Relaxed structures from a DFT study of the gas-phase ligand exchange NbI5 + Zn(C2H5)2 → Nb(C2H5)I4 + Zn(C2H5)I

They can include metastable forms and fragments. Learned potentials proposed many of the starting structures.

A free molecule (2 C, 5 H, 4 I and 1 Nb atoms, singlet), relaxed in ωB97X-D3(BJ):
12
pbc="F F F"
Nb 1.066 -0.034 0.94
C 0.052 -0.123 -0.96
H 0.477 0.642 -1.623
H 0.233 -1.108 -1.412
C -1.439 0.114 -0.71
H -1.995 0.073 -1.662
H -1.627 1.103 -0.263
H -1.87 -0.651 -0.046
I 3.62 -0.391 0.967
I -0.145 0.412 3.214
I 0.451 -2.607 1.092
I 1.178 2.57 0.463

The products' complex (4 C, 10 H, 5 I, 1 Nb and 1 Zn atoms, singlet), relaxed in ωB97X-D3(BJ):
21
pbc="F F F"
Nb -0.683 -1.357 -1.608
I 0.514 0.926 -2.64
I -2.21 0.585 -0.177
I 1.326 -1.033 0.357
I 0.932 -2.914 -2.964
I -2.534 -1.293 -3.469
Zn 0.293 1.436 0.02
C -1.47 -2.555 -0.125
H -0.779 -3.37 -0.451
H -2.399 -2.677 -0.733
C -1.735 -2.577 1.357
H -0.8 -2.421 1.914
H -2.436 -1.777 1.633
H -2.168 -3.542 1.666
C 1.103 3.006 0.885
H 0.983 2.91 1.978
H 0.536 3.906 0.59
C 2.584 3.159 0.518
H 3.171 2.274 0.817
H 3.05 4.035 1.002
H 2.723 3.279 -0.57
